Relaxed point defects in CdBeTe2 (Pna21)

Each is one defect in a periodic cell, named by the atoms that it adds and removes. Nearby atoms may have rearranged, and its site needn't be the most stable one. Unless it was free, the lattice is the bulk crystal's, which may come from another functional.

Au in place of one Cd atom (AuBe12Cd11Te24, charge +3), relaxed in r2SCAN+rVV10:
48
Lattice="-7.3258 0 7.0442 0 -8.611 7.0442 7.3258 8.611 7.0442" pbc="T T T"
Cd -0.646 -1.083 3.5
Te 0.726 1.255 4.259
Te 0.431 -3.444 4.608
Te -3.24 -0.887 4.607
Be 0.553 -3.226 7.016
Be -3.165 -1.092 7.013
Cd 4.296 3.239 7.025
Cd 0.658 1.091 7.061
Te 6.695 7.413 7.733
Te -4.382 -3.069 7.78
Te -0.816 -1.259 7.768
Te 2.924 5.583 7.758
Te -0.328 -5.262 8.133
Te -4.224 0.884 8.148
Te -0.455 3.442 8.138
Te 3.225 0.888 8.155
Cd 3.023 5.342 10.548
Be -4.215 -7.538 10.585
Be -0.523 -5.402 10.568
Cd 3.038 -3.253 10.57
Cd -4.291 -3.232 10.59
Cd -0.669 -1.072 10.583
Be -4.25 1.079 10.59
Be 3.079 1.053 10.593
Be -0.564 3.19 10.571
Be 6.76 3.205 10.556
Te -2.9 -5.584 11.284
Te 0.738 1.266 11.295
Te -2.909 3.02 11.274
Te 4.426 3.001 11.297
Te 0.443 -3.415 11.646
Te 0.442 5.179 11.647
Te 4.106 -0.869 11.678
Te -3.254 -0.85 11.675
Au -6.661 -7.506 14.062
Cd -3.051 -5.352 14.09
Be 0.55 -3.167 14.076
Be -3.102 -1.023 14.107
Be 4.276 -1.045 14.082
Cd 0.647 1.095 14.092
Cd 4.367 3.189 14.083
Be 0.617 5.365 14.061
Te -4.446 -3.008 14.812
Te -0.761 -1.261 14.803
Te 3.241 0.868 15.21
Te -0.456 3.461 15.188
Cd -0.648 -1.075 17.6
Te 0.727 1.252 18.435

Au in place of one Cd atom (AuBe24Cd23Te48, charge +1), relaxed in r2SCAN+rVV10:
96
Lattice="-7.3258 -8.611 -7.0442 -7.3258 8.611 -7.0442 14.6516 0 -7.0442" pbc="T T T"
Cd 3.027 -3.259 -17.602
Cd -0.618 -1.069 -17.648
Be -4.153 1.077 -17.594
Be 3.137 1.061 -17.572
Te 0.791 1.255 -16.872
Te 0.44 -3.425 -16.508
Te -3.2 -0.89 -16.52
Te 4.1 -0.9 -16.501
Cd 4.409 -5.388 -14.088
Be 0.557 -3.242 -14.063
Be -10.517 -1.075 -14.058
Be -3.111 -1.085 -14.071
Be 4.201 -1.092 -14.052
Cd -6.65 1.063 -14.09
Cd 0.664 1.055 -14.076
Cd -2.962 3.247 -14.104
Cd 4.327 3.239 -14.089
Be 0.572 5.411 -14.061
Te 2.926 -3.072 -13.362
Te -4.448 -3.018 -13.363
Te -0.753 -1.28 -13.361
Te 6.555 -1.265 -13.36
Te -8.133 -1.236 -13.357
Te 2.953 5.602 -13.363
Te 6.678 7.408 -13.403
Te 3.275 -7.722 -12.994
Te -0.427 -5.195 -12.984
Te 7.011 -5.241 -13
Te -11.533 0.866 -12.971
Te -4.059 0.89 -12.995
Te 3.251 0.882 -12.98
Te -7.782 3.4 -13
Te -0.379 3.435 -12.986
Te 6.907 3.424 -12.982
Be 6.861 -5.388 -10.559
Cd -4.303 -3.253 -10.561
Cd 3.027 -3.253 -10.56
Cd 10.366 -3.246 -10.557
Cd -7.961 -1.068 -10.55
Cd -0.634 -1.063 -10.558
Cd 6.691 -1.062 -10.556
Cd -4.31 5.351 -10.559
Cd 3.033 5.364 -10.562
Cd -0.646 7.554 -10.552
Be -7.823 -5.406 -10.536
Be -0.52 -5.402 -10.538
Be -4.174 1.08 -10.542
Be 3.15 1.08 -10.531
Be 10.487 1.075 -10.539
Be -7.845 3.203 -10.548
Be -0.508 3.223 -10.54
Be 6.814 3.215 -10.532
Te 4.487 -5.574 -9.865
Te 0.81 -7.348 -9.849
Te -2.886 -5.588 -9.831
Te -6.526 1.264 -9.847
Te 0.795 1.267 -9.844
Te 8.129 1.262 -9.839
Te -10.199 3.022 -9.847
Te -2.861 3.034 -9.847
Te 4.456 3.032 -9.835
Te -6.887 -3.428 -9.459
Te 0.435 -3.433 -9.47
Te 7.782 -3.415 -9.456
Te -3.223 -0.892 -9.47
Te 4.1 -0.893 -9.458
Te 11.451 -0.89 -9.473
Te -6.896 5.176 -9.474
Te 0.442 5.195 -9.464
Te -3.243 7.718 -9.46
Au -6.664 -7.517 -7.072
Cd -3.073 -5.406 -7.028
Be -6.798 -3.221 -7.012
Be 0.523 -3.236 -7.027
Be -3.118 -1.085 -7.021
Be 4.193 -1.087 -7.012
Be 11.603 -1.043 -7.038
Cd -6.658 1.066 -7.038
Cd 0.655 1.054 -7.044
Cd 7.997 1.063 -7.039
Cd -2.988 3.232 -7.046
Cd 4.301 3.25 -7.032
Be -6.783 5.387 -7.025
Be 0.512 5.396 -7.017
Te 2.89 -3.063 -6.32
Te -4.434 -3.043 -6.312
Te -0.764 -1.28 -6.327
Te 6.562 -1.266 -6.311
Te -4.431 5.549 -6.318
Te -4.069 0.879 -5.943
Te 3.236 0.878 -5.927
Te -0.408 3.418 -5.94
Cd -0.601 -1.049 -3.525
Be 3.122 1.069 -3.481
Te -2.859 3.03 -2.799
Te 0.765 1.269 -2.729

Au in place of one Cd atom (AuBe24Cd23Te48, charge -1), relaxed in r2SCAN+rVV10:
96
Lattice="-7.3258 -8.611 -7.0442 -7.3258 8.611 -7.0442 14.6516 0 -7.0442" pbc="T T T"
Cd -0.651 -1.066 -17.694
Cd 3.011 -3.25 -17.616
Be -4.196 1.086 -17.597
Be 3.127 1.082 -17.622
Te 0.779 1.26 -16.907
Te 0.422 -3.408 -16.519
Te -3.224 -0.878 -16.517
Te 4.086 -0.883 -16.519
Cd 4.399 -5.372 -14.074
Be 0.538 -3.209 -14.07
Be -3.123 -1.082 -14.068
Be 4.198 -1.085 -14.069
Cd -6.686 1.074 -14.089
Cd 0.661 1.073 -14.12
Cd -3.003 3.244 -14.1
Cd 4.32 3.25 -14.101
Be 0.542 5.399 -14.07
Be -10.471 -1.057 -14.049
Te -4.442 -3.034 -13.37
Te 2.886 -3.044 -13.386
Te -8.107 -1.26 -13.373
Te -0.774 -1.253 -13.372
Te 6.547 -1.257 -13.379
Te 2.888 5.58 -13.38
Te 6.593 7.425 -13.431
Te 3.249 -7.721 -13.002
Te -0.425 -5.185 -12.994
Te 6.962 -5.231 -13.002
Te -11.499 0.86 -13.003
Te -4.092 0.89 -13
Te 3.236 0.893 -12.998
Te -7.763 3.432 -12.998
Te -0.421 3.424 -12.991
Te 6.898 3.439 -12.99
Be 6.804 -5.393 -10.578
Cd -4.328 -3.255 -10.559
Cd 3.011 -3.246 -10.584
Cd 10.342 -3.234 -10.578
Cd -7.979 -1.079 -10.566
Cd -0.653 -1.066 -10.568
Cd 6.683 -1.072 -10.576
Cd -4.332 5.38 -10.556
Cd 3.014 5.38 -10.578
Cd -0.67 7.547 -10.567
Be -7.844 -5.422 -10.535
Be -0.543 -5.398 -10.541
Be -4.201 1.09 -10.547
Be 3.127 1.09 -10.549
Be 10.461 1.086 -10.542
Be -7.858 3.222 -10.547
Be -0.534 3.216 -10.542
Be 6.796 3.224 -10.542
Te 0.779 -7.348 -9.853
Te 4.45 -5.575 -9.859
Te -6.549 1.263 -9.851
Te 8.105 1.265 -9.855
Te -10.209 3.035 -9.858
Te 4.442 3.04 -9.851
Te -2.887 -5.575 -9.841
Te 0.78 1.263 -9.847
Te -2.885 3.041 -9.85
Te -6.906 -3.43 -9.463
Te 0.427 -3.423 -9.475
Te 7.756 -3.423 -9.474
Te -3.24 -0.884 -9.479
Te 4.091 -0.881 -9.478
Te 11.425 -0.885 -9.474
Te -6.918 5.201 -9.474
Te 0.427 5.192 -9.476
Te -3.246 7.742 -9.468
Au -6.666 -7.505 -7.1
Cd 7.999 1.074 -7.051
Cd -3.054 -5.43 -7.02
Be -6.799 -3.239 -7
Be 0.534 -3.212 -7.021
Be -3.128 -1.092 -7.023
Be 4.203 -1.084 -7.025
Be 11.576 -1.083 -7.014
Cd -6.68 1.079 -7.044
Cd 0.647 1.065 -7.037
Cd 4.317 3.241 -7.046
Cd -3.014 3.257 -7.039
Be -6.813 5.44 -7.016
Be 0.534 5.4 -7.022
Te -4.44 -3.044 -6.335
Te 2.885 -3.037 -6.325
Te -0.782 -1.265 -6.325
Te 6.553 -1.254 -6.333
Te -4.452 5.583 -6.329
Te -4.088 0.887 -5.955
Te 3.237 0.883 -5.954
Te -0.427 3.428 -5.95
Cd -0.62 -1.007 -3.507
Be 3.092 1.099 -3.494
Te 0.788 1.283 -2.757
Te -2.88 3.036 -2.802

Au in place of one Cd atom (AuBe24Cd23Te48, atomic moments summing to 0.7 μB), relaxed in r2SCAN+rVV10:
96
Lattice="-7.3258 -8.611 -7.0442 -7.3258 8.611 -7.0442 14.6516 0 -7.0442" pbc="T T T"
Cd -0.632 -1.073 -17.658
Cd 3.015 -3.253 -17.607
Be -4.17 1.085 -17.594
Be 3.124 1.075 -17.588
Te 0.785 1.255 -16.881
Te 0.431 -3.421 -16.509
Te -3.211 -0.883 -16.518
Te 4.095 -0.887 -16.511
Cd 4.415 -5.385 -14.08
Be 0.554 -3.226 -14.061
Be -10.502 -1.072 -14.058
Be -3.11 -1.087 -14.067
Be 4.208 -1.089 -14.059
Cd -6.654 1.072 -14.096
Cd 0.667 1.069 -14.088
Cd -2.974 3.246 -14.101
Cd 4.334 3.239 -14.095
Be 0.568 5.411 -14.063
Te 2.916 -3.061 -13.373
Te -4.447 -3.025 -13.368
Te -0.757 -1.265 -13.363
Te 6.556 -1.258 -13.368
Te -8.13 -1.228 -13.361
Te 2.936 5.593 -13.372
Te 6.657 7.412 -13.408
Te 3.269 -7.72 -12.998
Te -0.421 -5.194 -12.987
Te 7.006 -5.231 -12.995
Te -11.523 0.876 -12.989
Te -4.065 0.894 -13
Te 3.249 0.888 -12.99
Te -7.774 3.408 -12.998
Te -0.393 3.433 -12.987
Te 6.91 3.426 -12.986
Be 6.836 -5.392 -10.559
Cd -4.313 -3.246 -10.563
Cd 3.017 -3.244 -10.567
Cd 10.349 -3.237 -10.565
Cd -7.965 -1.076 -10.55
Cd -0.641 -1.066 -10.561
Cd 6.689 -1.069 -10.563
Cd -4.317 5.365 -10.56
Cd 3.02 5.371 -10.566
Cd -0.655 7.549 -10.559
Be -7.832 -5.415 -10.535
Be -0.529 -5.403 -10.538
Be -4.186 1.085 -10.545
Be 3.141 1.087 -10.54
Be 10.476 1.083 -10.539
Be -7.85 3.207 -10.543
Be -0.518 3.217 -10.539
Be 6.809 3.214 -10.535
Te 0.802 -7.349 -9.854
Te 4.474 -5.572 -9.861
Te -10.204 3.029 -9.857
Te -2.869 3.035 -9.852
Te -2.884 -5.579 -9.837
Te -6.532 1.26 -9.847
Te 0.793 1.264 -9.847
Te 8.123 1.259 -9.846
Te 4.455 3.036 -9.843
Te -6.892 -3.43 -9.463
Te 0.43 -3.428 -9.473
Te 7.769 -3.418 -9.462
Te -3.227 -0.885 -9.472
Te 4.099 -0.884 -9.467
Te 11.446 -0.886 -9.474
Te -6.905 5.186 -9.474
Te 0.432 5.195 -9.47
Te -3.244 7.732 -9.466
Au -6.68 -7.509 -7.087
Cd -3.062 -5.405 -7.032
Be -6.79 -3.22 -7.01
Be 0.531 -3.224 -7.024
Be -3.114 -1.087 -7.02
Be 4.205 -1.088 -7.016
Be 11.602 -1.057 -7.027
Cd -6.659 1.071 -7.041
Cd 0.662 1.067 -7.041
Cd 8.008 1.07 -7.043
Cd -2.988 3.237 -7.043
Cd 4.316 3.244 -7.04
Be -6.787 5.402 -7.023
Be 0.52 5.411 -7.019
Te 2.889 -3.054 -6.325
Te -4.434 -3.039 -6.324
Te -0.766 -1.268 -6.328
Te 6.565 -1.256 -6.321
Te -4.438 5.557 -6.327
Te -4.074 0.885 -5.948
Te 3.245 0.884 -5.941
Te -0.409 3.43 -5.943
Cd -0.609 -1.039 -3.521
Be 3.107 1.087 -3.489
Te -2.864 3.034 -2.799
Te 0.774 1.265 -2.748
